Relaxed point defects in PAs3Sb2In6 (P1)

Each is one defect in a periodic cell, named by the atoms that it adds and removes. Nearby atoms may have rearranged, and its site needn't be the most stable one. Unless it was free, the lattice is the bulk crystal's, which may come from another functional.

Sb in place of one In atom (As12In23P4Sb9, charge -5, atomic moments summing to 0.5 μB), loosely relaxed in r2SCAN+rVV10:
48
Lattice="7.561 0.0012 -7.183 -7.5614 -0.0015 -7.1835 0.0021 13.095 -7.183" pbc="T T T"
In 0.81 12.008 -18.531
As -0.639 9.835 -17.949
In -0.517 5.41 -15.328
In -0.79 9.807 -15.299
In -4.575 11.859 -15.26
In 3.406 12.24 -15.321
In 2.929 7.939 -15.156
P 0.735 3.343 -14.442
P -3.17 9.867 -14.365
P 4.284 9.959 -14.352
Sb 0.685 12.044 -14.367
As 0.456 7.693 -14.315
In 5.156 13.078 -12.445
In 0.986 3.417 -11.871
In 4.726 5.068 -11.894
In -3.051 9.875 -11.801
In -7.013 7.669 -11.741
In 4.407 9.875 -11.736
In 0.601 7.594 -11.642
In -3.079 5.171 -11.506
In 0.78 11.88 -11.528
As -4.154 2.91 -10.812
As -0.515 5.376 -10.82
Sb 3.293 7.461 -10.808
Sb -4.379 7.64 -10.783
As -4.173 12.036 -10.801
Sb -0.55 1.312 -10.711
As 3.306 3.266 -10.662
As -0.625 9.771 -10.744
As 3.262 12.013 -10.721
In -4.403 3.281 -8.229
In -0.199 5.254 -8.158
In -0.877 9.724 -8.066
In 6.845 1.337 -8.045
In 3.128 7.785 -7.982
In -0.787 1.278 -7.901
Sb 2.098 3.572 -7.561
Sb -3.092 5.705 -7.42
As -3.368 0.954 -7.263
As 4.304 1.487 -7.28
Sb 4.36 5.366 -7.165
As 0.568 7.668 -7.217
Sb 0.36 11.997 -6.988
P -0.976 3.355 -6.53
In 1.044 3.431 -4.787
In -3.122 1.201 -4.655
Sb -0.456 1.191 -3.648
As -0.424 5.429 -3.615

Sb in place of one As atom (As11In24P4Sb9, charge -2), loosely relaxed in r2SCAN+rVV10:
48
Lattice="7.561 0.0012 -7.183 -7.5614 -0.0015 -7.1835 0.0021 13.095 -7.183" pbc="T T T"
In 0.675 11.798 -18.765
As -0.558 9.605 -18.017
In -0.749 9.814 -15.411
In -4.292 12.002 -15.292
In 3.359 11.993 -15.342
In 3.202 7.9 -15.222
In -0.345 5.604 -15.045
P -3.103 9.908 -14.394
P 4.51 9.918 -14.374
Sb 0.703 12.006 -14.408
Sb -6.956 12.149 -14.393
P 0.725 3.364 -14.25
As 0.698 7.845 -14.292
Sb -3.09 5.514 -14.21
In -3.182 9.793 -11.818
In 4.58 9.924 -11.786
In -3.328 1.062 -11.749
In 0.592 3.182 -11.722
In 4.395 5.379 -11.657
In 0.502 7.556 -11.668
In 0.716 11.611 -11.631
In -3.194 5.417 -11.402
As 3.016 3.22 -10.786
As -0.612 5.349 -10.793
Sb -4.74 7.669 -10.804
Sb 3.154 7.707 -10.786
As -0.767 9.667 -10.759
As -4.362 11.937 -10.802
As 3.189 11.935 -10.784
Sb -0.729 0.988 -10.697
As -4.462 3.204 -10.727
Sb 6.335 4.219 -10.073
In 6.866 1.527 -8.156
In -0.361 5.56 -8.172
In -4.49 3.196 -8.063
In 3.132 3.281 -8.137
In -0.641 9.785 -8.119
In 3.17 7.837 -7.988
In -0.627 1.326 -7.898
Sb -3.058 5.5 -7.257
As 4.403 1.145 -7.221
P 0.7 3.398 -7.216
As 0.688 7.738 -7.151
As -3.155 1.11 -7.143
In 0.71 3.293 -4.664
In -3.241 1.071 -4.473
In -0.035 6.965 -4.522
Sb -0.521 0.872 -3.706

Sb in place of one As atom (As11In24P4Sb9, charge -4), loosely relaxed in r2SCAN+rVV10:
48
Lattice="7.561 0.0012 -7.183 -7.5614 -0.0015 -7.1835 0.0021 13.095 -7.183" pbc="T T T"
In 0.658 11.851 -18.669
As -0.57 9.622 -18.008
In -0.735 9.696 -15.368
In -4.301 11.962 -15.31
In 3.336 11.968 -15.304
In 3.164 7.841 -15.183
In -0.474 5.433 -15.073
P -3.113 9.87 -14.371
Sb 0.678 11.912 -14.373
As 0.644 7.678 -14.289
P 4.471 9.88 -14.323
Sb -6.947 12.055 -14.334
P 0.647 3.226 -14.237
Sb -3.178 5.399 -14.141
In -3.192 9.844 -11.779
In 0.74 3.04 -11.696
In 5.09 5.963 -11.708
In 0.495 7.443 -11.657
In 4.53 9.953 -11.723
In 0.558 11.636 -11.567
In -3.224 5.338 -11.321
As 3.185 3.441 -10.872
As -0.606 5.209 -10.873
Sb -4.71 7.699 -10.783
As -0.778 9.569 -10.761
As -4.353 11.996 -10.766
As 3.095 11.952 -10.796
As -4.572 3.16 -10.68
Sb 3.141 7.712 -10.747
Sb -0.818 0.993 -10.637
Sb 6.318 4.047 -10.145
In -0.432 5.398 -8.265
In 6.891 1.343 -8.209
In 3.014 3.242 -8.249
In -0.71 9.774 -8.126
In -4.546 3.124 -8.019
In 3.205 7.759 -7.939
In -0.661 1.263 -7.807
As 0.637 7.669 -7.376
As 4.384 1.145 -7.256
P 0.667 3.355 -7.154
Sb -3.092 5.441 -7.232
As -3.203 1.038 -7.078
In 0.97 4.438 -4.764
In 0.114 7.193 -4.812
In 4.172 1.078 -4.598
In -3.193 1.14 -4.381
Sb -0.414 1.056 -3.804

Sb in place of one As atom (As11In24P4Sb9, charge -3, atomic moments summing to 0.5 μB), loosely relaxed in r2SCAN+rVV10:
48
Lattice="7.561 0.0012 -7.183 -7.5614 -0.0015 -7.1835 0.0021 13.095 -7.183" pbc="T T T"
In 0.653 11.809 -18.691
As -0.585 9.584 -18.024
In -0.739 9.725 -15.388
In -4.288 11.972 -15.306
In 3.327 11.969 -15.306
In 3.155 7.845 -15.184
In -0.436 5.456 -15.071
P -3.112 9.87 -14.388
Sb 0.671 11.936 -14.367
As 0.643 7.71 -14.306
P 4.462 9.877 -14.337
Sb -6.942 12.035 -14.346
P 0.65 3.234 -14.242
Sb -3.167 5.423 -14.168
In -3.182 9.853 -11.805
In 0.724 3.071 -11.705
In 5.077 5.952 -11.743
In 0.488 7.498 -11.673
In 4.515 9.937 -11.74
In 0.604 11.689 -11.555
In -3.184 5.339 -11.354
As 3.164 3.433 -10.862
As -0.59 5.25 -10.878
Sb -4.66 7.676 -10.793
Sb 3.132 7.701 -10.766
As -0.773 9.629 -10.759
As -4.367 11.979 -10.77
As 3.131 11.962 -10.79
Sb -0.779 0.987 -10.654
As -4.534 3.188 -10.684
Sb 6.179 4.052 -10.068
In -0.422 5.43 -8.271
In 6.891 1.322 -8.165
In 3.029 3.241 -8.233
In -0.714 9.749 -8.116
In -4.545 3.131 -8.017
In 3.191 7.774 -7.963
In -0.664 1.273 -7.83
Sb -3.085 5.451 -7.258
As 0.645 7.662 -7.315
As 4.38 1.139 -7.248
P 0.66 3.362 -7.181
As -3.195 1.056 -7.085
In 0.822 4.173 -4.69
In 0.205 7.111 -4.718
In 4.193 1.091 -4.588
In -3.217 1.137 -4.386
Sb -0.429 1.103 -3.778

Sb in place of one P atom (As12In24P3Sb9, charge -2), loosely relaxed in r2SCAN+rVV10:
48
Lattice="7.561 0.0012 -7.183 -7.5614 -0.0015 -7.1835 0.0021 13.095 -7.183" pbc="T T T"
In 0.618 11.843 -18.726
As -0.662 9.667 -17.992
In -0.704 9.798 -15.334
In -4.294 11.987 -15.339
In 3.221 11.977 -15.275
In -0.322 5.52 -15.243
In 3.152 7.834 -15.17
Sb 0.539 12.183 -14.49
P 0.711 3.335 -14.37
Sb -2.954 5.465 -14.41
P -3.11 9.898 -14.407
P 4.441 9.901 -14.396
As 0.651 7.755 -14.335
Sb -6.909 12.062 -14.34
In 0.598 3.217 -11.806
In -3.113 9.9 -11.843
In 4.479 9.884 -11.815
In -3.237 1.064 -11.695
In 0.488 7.562 -11.697
In 0.714 11.79 -11.732
In -3.212 5.237 -11.615
In 4.479 5.311 -11.498
As -0.658 5.36 -10.85
As 3.081 3.18 -10.843
Sb -4.434 7.637 -10.813
As -0.684 9.759 -10.825
As -4.416 11.922 -10.762
As 3.177 11.948 -10.817
As 6.969 5.395 -10.675
Sb 3.124 7.651 -10.749
Sb -0.673 1.046 -10.587
As -4.477 3.142 -10.637
In 3.171 3.14 -8.217
In -0.573 5.538 -8.233
In -0.762 9.916 -8.188
In -4.414 3.07 -7.993
In 6.914 1.321 -7.95
In 3.132 7.819 -7.925
In -0.393 1.973 -7.698
As 0.538 7.836 -7.289
As -3.031 0.98 -7.223
As 4.409 1.075 -7.168
Sb -3.148 5.457 -7.134
Sb 1.438 4.581 -6.6
In 0.51 7.495 -4.659
In -3.363 0.986 -4.629
In 0.581 3.173 -4.404
Sb -0.746 0.928 -3.546

Sb in place of one P atom (As12In24P3Sb9, charge -4), loosely relaxed in r2SCAN+rVV10:
48
Lattice="7.561 0.0012 -7.183 -7.5614 -0.0015 -7.1835 0.0021 13.095 -7.183" pbc="T T T"
In 0.701 11.754 -18.716
As -0.578 9.589 -17.981
In -0.68 9.866 -15.299
In -4.292 11.946 -15.307
In 3.244 7.865 -15.19
In 3.264 12.016 -15.231
In -0.397 5.772 -15.147
Sb 0.515 12.311 -14.53
P 0.668 3.49 -14.432
P -3.106 9.857 -14.387
P 4.528 9.937 -14.402
As 0.777 7.902 -14.259
Sb -6.911 12.167 -14.322
In 0.697 3.292 -11.89
In -3.074 9.89 -11.824
In 4.569 9.897 -11.819
In 0.719 11.851 -11.762
In -3.283 1.043 -11.724
In -3.097 5.231 -11.717
In 0.571 7.596 -11.617
In 4.527 5.298 -11.367
Sb -0.642 1.027 -10.859
As -0.592 5.363 -10.815
Sb -4.377 7.602 -10.828
As -0.644 9.808 -10.816
As 3.19 11.92 -10.8
As 3.064 3.19 -10.708
Sb 3.215 7.701 -10.7
As -4.346 11.933 -10.739
As -4.383 3.176 -10.602
As 7.037 5.464 -10.588
In -0.739 2.048 -8.19
In 2.163 2.408 -8.243
In -0.653 5.016 -8.172
In -0.64 9.928 -8.165
In -4.444 3.15 -7.962
In 6.851 1.449 -7.91
In 3.154 7.744 -7.862
As 0.491 7.699 -7.422
Sb 4.521 5.285 -7.334
As -3.098 1.006 -7.189
As 4.327 1.181 -7.174
Sb -3.163 5.498 -7.028
Sb 1.558 4.639 -6.519
In 0.592 7.399 -4.806
In -3.342 1.063 -4.566
In 0.65 3.258 -4.332
Sb -0.704 0.992 -3.511

Sb in place of one P atom (As12In24P3Sb9, charge -3, atomic moments summing to 0.5 μB), loosely relaxed in r2SCAN+rVV10:
48
Lattice="7.561 0.0012 -7.183 -7.5614 -0.0015 -7.1835 0.0021 13.095 -7.183" pbc="T T T"
In 0.684 11.801 -18.72
As -0.61 9.645 -17.975
In -0.702 9.832 -15.301
In -4.256 12 -15.31
In -0.393 5.663 -15.191
In 3.206 7.859 -15.18
In 3.272 12.001 -15.248
Sb 0.55 12.235 -14.502
P 0.68 3.428 -14.43
P -3.114 9.889 -14.385
P 4.509 9.928 -14.401
As 0.713 7.833 -14.287
Sb -6.888 12.122 -14.333
In 0.664 3.267 -11.888
In -3.089 9.898 -11.819
In 4.537 9.902 -11.822
In -3.293 1.055 -11.719
In -3.107 5.252 -11.714
In 0.716 11.831 -11.73
In 0.546 7.589 -11.639
In 4.494 5.309 -11.388
Sb -0.671 1.039 -10.801
As 3.057 3.186 -10.757
As -0.603 5.357 -10.832
Sb -4.395 7.615 -10.823
As -0.659 9.791 -10.813
As 3.186 11.936 -10.797
Sb 3.182 7.7 -10.707
As -4.362 11.945 -10.747
As -4.395 3.191 -10.618
As 7.008 5.445 -10.629
In 2.345 2.595 -8.217
In -0.629 5.067 -8.193
In -0.663 9.897 -8.162
In -0.529 1.937 -8.053
In -4.431 3.163 -7.981
In 6.868 1.389 -7.929
In 3.138 7.778 -7.868
As 0.485 7.688 -7.371
Sb 4.497 5.3 -7.344
As -3.043 1.06 -7.208
As 4.348 1.149 -7.173
Sb -3.155 5.5 -7.046
Sb 1.558 4.71 -6.493
In 0.55 7.475 -4.734
In -3.337 1.051 -4.591
In 0.649 3.234 -4.354
Sb -0.711 0.98 -3.533

As in place of one In atom (As13In23P4Sb8, charge -2), loosely relaxed in r2SCAN+rVV10:
48
Lattice="7.561 0.0012 -7.183 -7.5614 -0.0015 -7.1835 0.0021 13.095 -7.183" pbc="T T T"
In 0.635 11.989 -18.612
As -0.596 9.761 -17.952
In -0.397 5.455 -15.532
In 3.331 12.025 -15.377
In -0.723 9.749 -15.299
In -4.272 11.974 -15.256
In 3.075 7.867 -15.112
P 0.67 3.387 -14.416
P -3.13 9.825 -14.406
P 4.441 9.902 -14.391
Sb 0.656 12.039 -14.399
As 0.557 7.64 -14.33
Sb -6.915 12.003 -14.278
In 1.29 4.113 -12.021
In -3.14 9.787 -11.83
In 4.557 9.891 -11.824
As 3.748 5.158 -11.744
In -6.96 7.566 -11.7
In -3.193 0.88 -11.595
In -3.033 5.19 -11.611
In 0.432 7.7 -11.643
In 0.643 11.966 -11.578
Sb -0.54 1.38 -10.875
As 6.725 5.552 -10.93
Sb 3.154 7.631 -10.899
As -4.444 3.136 -10.819
As -0.735 9.874 -10.778
As -4.334 11.878 -10.84
As -0.578 5.458 -10.688
Sb -4.331 7.528 -10.731
As 3.136 11.834 -10.726
As 2.316 2.253 -10.467
In -4.519 3.2 -8.191
In -0.67 1.317 -8.073
In 3.029 3.155 -8.13
In 3.184 7.743 -8.054
In -0.725 9.77 -8.125
In -0.429 5.435 -8.002
In 6.871 1.285 -7.856
As -3.173 1.121 -7.181
Sb 4.516 5.391 -7.246
As 0.669 7.705 -7.199
As 4.353 1.081 -7.081
P 0.654 3.307 -7.09
Sb -3.176 5.49 -7.129
In -3.27 1.079 -4.509
In 0.633 3.518 -4.523
Sb -0.646 1.206 -3.51

As in place of one In atom (As13In23P4Sb8, charge -4), loosely relaxed in r2SCAN+rVV10:
48
Lattice="7.561 0.0012 -7.183 -7.5614 -0.0015 -7.1835 0.0021 13.095 -7.183" pbc="T T T"
In 0.718 11.934 -18.744
As -0.62 9.807 -17.988
In -0.422 5.534 -15.48
In 3.375 12.107 -15.423
In -0.689 9.782 -15.33
In -4.215 12.038 -15.33
In 3.233 7.776 -15.074
P 0.708 3.426 -14.439
P -3.1 9.887 -14.417
P 4.458 9.958 -14.404
Sb -6.891 12.087 -14.388
Sb 0.69 12.086 -14.436
Sb -3.011 5.551 -14.273
As 0.651 7.71 -14.348
In 1.008 3.67 -11.897
In -3.255 1.004 -11.778
In -3.071 9.639 -11.848
In 4.474 9.856 -11.81
In -7.08 7.531 -11.683
In 0.657 7.615 -11.652
In 0.674 11.91 -11.601
In -3.05 5.248 -11.503
Sb -0.602 1.276 -10.926
As 6.545 5.535 -10.894
Sb 3.371 7.445 -10.875
As -4.286 11.724 -10.883
As -4.493 3.175 -10.801
As 3.269 4.558 -10.832
As -0.648 9.769 -10.806
As 3.187 11.929 -10.8
As -0.567 5.464 -10.718
Sb -4.435 7.512 -10.693
As 2.499 1.911 -10.449
In 2.911 3.605 -8.326
In -4.421 3.398 -8.155
In -0.596 1.389 -8.104
In -0.63 5.547 -8.078
In 3.166 7.833 -8.1
In -0.702 9.788 -8.126
In 6.84 1.383 -7.924
As -3.129 1.182 -7.267
As 4.28 1.311 -7.253
P 0.609 3.456 -7.168
As 0.657 7.715 -7.186
Sb -3.113 5.479 -6.746
In -3.166 0.877 -4.634
In 0.586 3.595 -4.565
Sb -0.588 1.183 -3.587

As in place of one In atom (As13In23P4Sb8, charge -6), loosely relaxed in r2SCAN+rVV10:
48
Lattice="7.561 0.0012 -7.183 -7.5614 -0.0015 -7.1835 0.0021 13.095 -7.183" pbc="T T T"
In 0.726 11.886 -18.643
As -0.614 9.745 -17.9
As 3.257 12.012 -17.848
In -4.29 11.912 -15.278
In 3.116 7.792 -15.209
In -0.638 9.746 -15.201
In 3.428 12.108 -15.144
In -1.225 5.633 -15.029
P 0.571 3.527 -14.471
As 0.652 7.606 -14.372
Sb 0.666 12.096 -14.363
P -3.047 9.914 -14.326
P 4.422 9.861 -14.342
Sb -6.924 11.94 -14.297
In -3.091 5.217 -12.468
In 0.745 3.542 -11.923
In 4.663 5.478 -11.811
In -3.075 9.913 -11.754
In -3.229 1.154 -11.698
In -6.986 7.538 -11.725
In 0.635 7.593 -11.74
In 4.48 9.827 -11.744
In 0.715 11.881 -11.535
As 3.212 3.4 -10.918
As -0.688 5.485 -10.858
Sb -4.296 7.556 -10.859
Sb -0.543 1.222 -10.773
As 3.257 11.985 -10.764
As -4.343 3.357 -10.738
As -0.615 9.753 -10.731
As 7.028 5.442 -10.601
Sb 3.217 7.627 -10.59
In 0.497 5.441 -8.477
Sb 3.171 4.308 -8.317
In -0.726 9.63 -8.052
In -0.847 1.332 -7.982
In -4.497 3.431 -8.048
In 7.011 1.304 -7.857
In 3.72 7.422 -7.621
Sb -2.768 5.628 -7.399
As -3.38 1.096 -7.159
As 4.467 1.286 -7.155
As 1.88 2.347 -7.165
As 0.898 7.746 -7.173
P -0.469 3.597 -6.931
In 0.782 3.393 -4.634
In -3.22 1.111 -4.504
Sb -0.569 1.142 -3.518

As in place of one In atom (As13In23P4Sb8, charge -1, atomic moments summing to 0.5 μB), loosely relaxed in r2SCAN+rVV10:
48
Lattice="7.561 0.0012 -7.183 -7.5614 -0.0015 -7.1835 0.0021 13.095 -7.183" pbc="T T T"
In 0.686 11.893 -18.646
As -0.615 9.735 -17.953
In -0.417 5.454 -15.524
In 3.335 12.012 -15.359
In -0.724 9.741 -15.303
In -4.263 11.971 -15.275
In 3.066 7.87 -15.118
P 0.663 3.395 -14.404
P -3.13 9.823 -14.419
P 4.443 9.894 -14.395
Sb 0.673 12.015 -14.381
As 0.55 7.633 -14.336
Sb -6.908 12.002 -14.302
In 1.282 4.152 -12.016
In -3.092 9.773 -11.85
In 4.55 9.899 -11.835
In -3.179 1.032 -11.669
As 3.772 5.193 -11.722
In -6.981 7.555 -11.712
In 0.415 7.68 -11.657
In -3.057 5.223 -11.631
In 0.715 11.973 -11.565
As 6.718 5.53 -10.927
Sb 3.128 7.645 -10.897
Sb -0.414 1.295 -10.773
As -4.453 3.186 -10.786
As -0.689 9.876 -10.782
As -4.316 11.82 -10.819
As -0.608 5.453 -10.684
Sb -4.347 7.553 -10.742
As 3.238 11.924 -10.748
As 2.253 2.245 -10.487
In -4.518 3.219 -8.153
In 2.957 3.153 -8.102
In 3.169 7.745 -8.052
In -0.729 9.766 -8.136
In -0.665 1.291 -7.976
In -0.45 5.451 -7.999
In 6.906 1.294 -7.886
Sb 4.485 5.379 -7.273
As -3.191 1.119 -7.183
As 0.659 7.707 -7.201
As 4.379 1.105 -7.139
P 0.615 3.322 -7.068
Sb -3.182 5.508 -7.107
In -3.316 1.002 -4.532
In 0.617 3.496 -4.505
Sb -0.681 1.189 -3.531

As in place of one In atom (As13In23P4Sb8, charge -3, atomic moments summing to 0.5 μB), loosely relaxed in r2SCAN+rVV10:
48
Lattice="7.561 0.0012 -7.183 -7.5614 -0.0015 -7.1835 0.0021 13.095 -7.183" pbc="T T T"
In 0.726 11.902 -18.753
As -0.639 9.794 -17.99
In -0.416 5.531 -15.449
In 3.374 12.078 -15.393
In -0.694 9.778 -15.334
In -4.215 12.034 -15.346
In 3.227 7.789 -15.109
P 0.71 3.416 -14.437
As 0.658 7.716 -14.361
P -3.104 9.89 -14.428
P 4.464 9.942 -14.402
Sb -6.883 12.086 -14.395
Sb 0.693 12.076 -14.43
Sb -2.998 5.571 -14.255
In 0.921 3.645 -11.892
In -3.055 9.693 -11.861
In -3.264 1.065 -11.792
In 4.453 9.812 -11.812
In -7.104 7.527 -11.694
In 0.643 7.643 -11.683
In 0.694 11.937 -11.593
In -3.044 5.284 -11.489
Sb -0.576 1.259 -10.883
As 6.577 5.497 -10.854
Sb 3.322 7.403 -10.866
As -4.284 11.761 -10.862
As -4.494 3.209 -10.8
As 3.325 4.44 -10.825
As -0.633 9.786 -10.805
As 3.226 11.941 -10.82
As -0.553 5.496 -10.715
Sb -4.452 7.569 -10.725
As 2.421 1.874 -10.396
In 2.969 3.579 -8.264
In -4.424 3.406 -8.158
In -0.581 1.388 -8.053
In -0.607 5.541 -8.072
In 3.162 7.829 -8.088
In -0.7 9.787 -8.127
In 6.864 1.374 -7.951
As -3.137 1.191 -7.297
As 4.31 1.294 -7.265
P 0.635 3.461 -7.17
As 0.654 7.714 -7.185
Sb -3.117 5.495 -6.801
In -3.223 0.919 -4.681
In 0.593 3.575 -4.574
Sb -0.634 1.196 -3.607

As in place of one In atom (As13In23P4Sb8, charge -5, atomic moments summing to 0.5 μB), loosely relaxed in r2SCAN+rVV10:
48
Lattice="7.561 0.0012 -7.183 -7.5614 -0.0015 -7.1835 0.0021 13.095 -7.183" pbc="T T T"
In 0.721 11.899 -18.645
As -0.631 9.767 -17.91
In -4.295 11.946 -15.284
In 3.038 7.727 -15.203
In -0.681 9.781 -15.223
In 3.444 12.08 -15.175
In -1.201 5.475 -14.938
P 0.627 3.467 -14.479
As 0.538 7.607 -14.37
P 4.374 9.819 -14.361
Sb 0.695 12.087 -14.371
P -3.07 9.935 -14.335
Sb -6.931 11.918 -14.295
In -2.982 5.285 -12.36
In 0.757 3.507 -11.928
In 4.636 5.503 -11.828
In 4.469 9.837 -11.764
In -3.08 9.926 -11.769
In -3.227 1.14 -11.719
In -7.013 7.549 -11.691
In 0.635 7.598 -11.727
In 0.726 11.874 -11.546
As 3.228 3.39 -10.986
Sb -4.315 7.568 -10.866
Sb -0.554 1.23 -10.76
As -4.339 3.378 -10.807
As -0.626 5.461 -10.82
As 3.256 11.992 -10.769
As -0.626 9.757 -10.743
As -4.308 12.019 -10.687
Sb 3.211 7.646 -10.586
As 6.953 5.482 -10.533
Sb 3.201 4.3 -8.432
In 0.514 5.441 -8.423
In -4.444 3.447 -8.103
In -0.77 9.631 -8.07
In -0.76 1.355 -7.958
In 7.022 1.269 -7.874
In 3.617 7.462 -7.594
Sb -2.756 5.645 -7.412
As -3.328 1.126 -7.207
As 4.485 1.248 -7.171
As 1.971 2.381 -7.156
As 0.848 7.753 -7.144
P -0.396 3.606 -6.847
In -3.21 1.099 -4.547
In 0.726 3.431 -4.525
Sb -0.575 1.118 -3.522

As in place of one P atom (As13In24P3Sb8, charge -2), loosely relaxed in r2SCAN+rVV10:
48
Lattice="7.561 0.0012 -7.183 -7.5614 -0.0015 -7.1835 0.0021 13.095 -7.183" pbc="T T T"
In 0.706 11.742 -18.84
As -0.714 9.717 -17.954
In -0.751 9.761 -15.31
In -4.259 11.955 -15.336
In 3.283 11.996 -15.295
In -0.49 5.366 -15.202
In 3.114 7.842 -15.181
As 0.587 7.669 -14.437
P -3.141 9.853 -14.37
P 4.409 9.884 -14.357
Sb -3.175 5.41 -14.302
Sb 0.646 11.972 -14.281
P 0.658 3.329 -14.102
In 0.495 7.745 -11.824
In -3.107 9.914 -11.79
In 4.418 9.881 -11.782
In -3.361 1.11 -11.73
In -7.13 7.503 -11.585
In -3.168 5.238 -11.475
In 4.627 5.388 -11.542
In 0.668 3.321 -11.362
In 0.619 11.984 -11.432
As 3.298 3.222 -10.979
Sb -0.729 0.885 -10.93
As -0.652 5.613 -10.925
Sb -4.44 7.67 -10.795
As -4.373 11.988 -10.767
As 3.169 11.964 -10.79
Sb 3.1 7.634 -10.75
As -0.692 9.824 -10.743
As -4.548 3.191 -10.641
In 3.206 3.191 -8.352
As 0.593 3.289 -8.425
In -0.555 5.631 -8.29
In -0.767 1.081 -8.13
In -0.76 9.715 -8.089
In 6.95 1.36 -7.957
In -4.543 3.184 -7.983
In 3.095 7.79 -7.934
Sb 0.644 11.996 -7.258
As 4.389 1.122 -7.217
Sb -3.12 5.498 -7.167
As -3.2 1.042 -7.146
As 0.583 7.667 -7.086
In 0.894 3.544 -5.317
In -3.066 1.004 -4.495
Sb -0.442 1.382 -3.616
As -0.482 5.249 -3.489

As in place of one P atom (As13In24P3Sb8, charge -4), loosely relaxed in r2SCAN+rVV10:
48
Lattice="7.561 0.0012 -7.183 -7.5614 -0.0015 -7.1835 0.0021 13.095 -7.183" pbc="T T T"
In 0.657 11.748 -18.896
As 3.14 12.064 -17.977
As -0.727 9.708 -17.95
In -0.777 9.701 -15.299
In -4.312 11.988 -15.339
In 3.257 12.024 -15.324
In -0.524 5.404 -15.206
In 3.142 7.821 -15.168
As 0.602 7.658 -14.388
P 4.403 9.904 -14.392
Sb -3.19 5.465 -14.251
P -3.157 9.92 -14.35
Sb 0.633 11.902 -14.275
P 0.683 3.382 -14.127
In 0.431 7.647 -11.763
In 4.413 9.864 -11.813
In -3.149 9.969 -11.765
In -7.094 7.515 -11.614
In 0.664 3.356 -11.467
In 4.644 5.448 -11.517
In -3.027 5.241 -11.417
In 0.594 12.012 -11.421
Sb -0.818 0.902 -11.024
As 3.307 3.297 -10.929
Sb -4.4 7.669 -10.785
As -0.711 9.83 -10.787
As 3.153 11.958 -10.807
As -4.596 3.263 -10.698
Sb 3.069 7.669 -10.714
As -0.579 5.571 -10.594
As 0.691 2.913 -8.694
In 3.212 3.176 -8.261
In -0.839 0.91 -8.196
In -0.768 9.69 -8.139
In 6.982 1.411 -8.013
In -4.523 3.3 -8.022
In 3.059 7.863 -7.879
In -0.28 5.2 -7.775
Sb 0.581 12.01 -7.327
As -3.253 1.099 -7.183
As 4.434 1.109 -7.23
Sb -3.01 5.527 -7.132
As 0.54 7.659 -7.099
In 0.913 3.601 -5.462
In 4.09 1.136 -4.587
In -3.075 1.082 -4.526
Sb -0.421 1.46 -3.702
As -0.458 5.273 -3.475

P in place of one In atom (As12In23P5Sb8, charge -2), loosely relaxed in r2SCAN+rVV10:
48
Lattice="7.561 0.0012 -7.183 -7.5614 -0.0015 -7.1835 0.0021 13.095 -7.183" pbc="T T T"
In 0.642 11.985 -18.61
As -0.582 9.747 -17.958
In -0.37 5.458 -15.542
In 3.348 12.037 -15.381
In -0.716 9.754 -15.305
In -4.263 11.973 -15.258
In 3.077 7.888 -15.128
P 0.698 3.408 -14.385
Sb -3.015 5.378 -14.429
P -3.127 9.816 -14.419
P 4.454 9.909 -14.398
Sb 0.669 12.043 -14.404
As 0.564 7.648 -14.334
Sb -6.903 12.005 -14.279
In 1.39 4.131 -11.991
P 3.749 5.243 -11.812
In -3.136 9.778 -11.839
In 4.571 9.879 -11.832
In -6.952 7.544 -11.706
In -3.196 0.874 -11.586
In -2.999 5.175 -11.61
In 0.433 7.689 -11.645
In 0.647 11.965 -11.58
Sb -0.541 1.375 -10.878
As 6.702 5.545 -10.937
Sb 3.17 7.59 -10.939
As -4.436 3.137 -10.808
As -0.729 9.868 -10.785
As -4.322 11.874 -10.844
As -0.544 5.437 -10.678
Sb -4.318 7.514 -10.739
As 3.14 11.815 -10.728
As 2.316 2.225 -10.457
In -4.503 3.198 -8.178
In -0.652 1.323 -8.077
In 3.043 3.162 -8.138
In 3.209 7.716 -8.072
In -0.711 9.772 -8.131
In -0.427 5.441 -7.982
In 6.893 1.304 -7.827
As -3.153 1.118 -7.178
As 0.692 7.709 -7.206
As 4.365 1.09 -7.074
P 0.669 3.312 -7.085
Sb -3.193 5.517 -7.098
In -3.255 1.083 -4.505
In 0.633 3.519 -4.516
Sb -0.634 1.204 -3.489

P in place of one In atom (As12In23P5Sb8, charge -4), relaxed in r2SCAN+rVV10:
48
Lattice="7.561 0.0012 -7.183 -7.5614 -0.0015 -7.1835 0.0021 13.095 -7.183" pbc="T T T"
In 0.616 11.901 -18.683
As -0.672 9.709 -17.928
As 3.141 11.95 -17.828
In -0.719 9.739 -15.264
In -0.608 5.448 -15.233
In -4.184 11.957 -15.246
In 3.32 11.975 -15.17
In 3.171 7.758 -15.117
P 0.704 3.351 -14.345
As 0.619 7.654 -14.34
P -3.125 9.8 -14.319
P 4.445 9.841 -14.284
Sb -6.882 12.042 -14.326
Sb -3.231 5.353 -14.23
Sb 0.659 11.965 -14.207
In 0.717 3.296 -11.815
In 0.488 7.67 -11.714
In -3.133 9.899 -11.728
In 4.423 9.884 -11.696
In 4.651 5.311 -11.582
In -7.129 7.382 -11.615
In -3.449 1.336 -11.534
In -3.217 5.08 -11.425
In 0.609 12.027 -11.35
As 3.214 3.175 -10.944
As -0.602 5.419 -10.882
Sb -4.421 7.608 -10.764
Sb -0.73 1.144 -10.654
Sb 3.119 7.577 -10.723
As -0.692 9.819 -10.697
As 3.204 12.023 -10.722
In -4.499 2.926 -8.472
In 3.185 3.089 -8.332
In -0.544 5.464 -8.245
In 6.937 1.346 -8.022
In -0.718 9.756 -8.028
In 3.089 7.727 -7.885
In -0.687 1.239 -7.789
P 0.775 3.356 -7.548
Sb -3.175 5.3 -7.219
As 4.444 1.088 -7.09
As 0.542 7.63 -7.118
As -3.171 1.009 -6.974
P 1.275 4.508 -5.821
In -3.057 0.918 -4.357
As 2.338 3.32 -4.061
Sb -0.411 1.499 -3.653
As -0.474 5.127 -3.481
